Relaxed structures from a DFT study of the gas-phase abstraction IrF6 + CH3 → IrF5 + CH3F

They can include metastable forms and fragments. Learned potentials proposed many of the starting structures.

A free molecule (5 F and 1 Ir atoms, triplet), relaxed in ωB97X-D3(BJ):
6
pbc="F F F"
Ir -0.188 -0.024 -0.06
F 1.533 0.196 0.493
F -0.995 1.119 1.118
F -0.441 -1.44 1.149
F -0.023 1.381 -1.3
F 0.113 -1.232 -1.4

A free molecule (5 F and 1 Ir atoms, singlet), relaxed in ωB97X-D3(BJ):
6
pbc="F F F"
Ir 0.165 0.023 0.105
F 0.818 1.287 -1.122
F -0.384 1.381 1.203
F -0.411 -1.232 1.378
F 1.176 -1.272 -0.705
F -1.364 -0.187 -0.859

A free molecule (5 F and 1 Ir atoms, quintet), relaxed in ωB97X-D3(BJ):
6
pbc="F F F"
Ir 0.176 0.019 0.084
F 0.834 1.248 -1.115
F -0.292 1.397 1.208
F -0.131 -1.173 1.451
F 0.996 -1.32 -0.872
F -1.585 -0.171 -0.756

The products' complex (1 C, 6 F, 3 H and 1 Ir atoms, triplet), relaxed in ωB97X-D3(BJ):
11
pbc="F F F"
Ir -0.746 0.021 1
F 0.542 -1.186 1.517
F 0.576 1.38 0.951
F -0.204 -0.515 -0.967
F -1.218 0.469 2.715
F -2.036 -1.347 1
F -1.938 1.182 0.226
C 1.06 -0.067 -1.523
H 1.005 1.024 -1.587
H 1.117 -0.558 -2.501
H 1.841 -0.402 -0.831
